Relaxed point defects in Ho3Ni6Ga2 (Im-3m)

Each is one defect in a periodic cell, named by the atoms that it adds and removes. Nearby atoms may have rearranged, and its site needn't be the most stable one. Unless it was free, the lattice is the bulk crystal's, which may come from another functional.

One interstitial C atom (CGa4Ho6Ni12), relaxed in r2SCAN with the lattice free:
23
Lattice="4.3858 4.3858 -4.3858 4.3858 4.3858 4.3858 4.3858 -4.3858 4.3858" pbc="T T T"
Ga 2.259 2.258 -2.237
Ho 4.452 4.451 -1.944
Ni 4.452 1.503 -1.482
C 0.066 0.065 -0.044
Ho 2.552 0.065 -0.044
Ho 6.351 0.065 -0.044
Ni 3.015 3.014 -0.044
Ni 5.889 3.014 -0.044
Ni 5.889 5.889 -0.044
Ni 4.452 -1.372 1.393
Ni 4.452 1.503 1.393
Ni 7.4 4.451 1.393
Ho 4.452 4.451 1.855
Ga 2.259 -2.127 2.148
Ga 2.259 2.258 2.148
Ga 6.645 2.258 2.148
Ni 3.015 0.065 2.904
Ni 5.889 0.065 2.904
Ni 8.838 3.014 2.904
Ho 4.452 -1.834 4.341
Ni 7.4 1.503 4.341
Ho 4.452 1.965 4.341
Ni 5.889 0.065 5.779
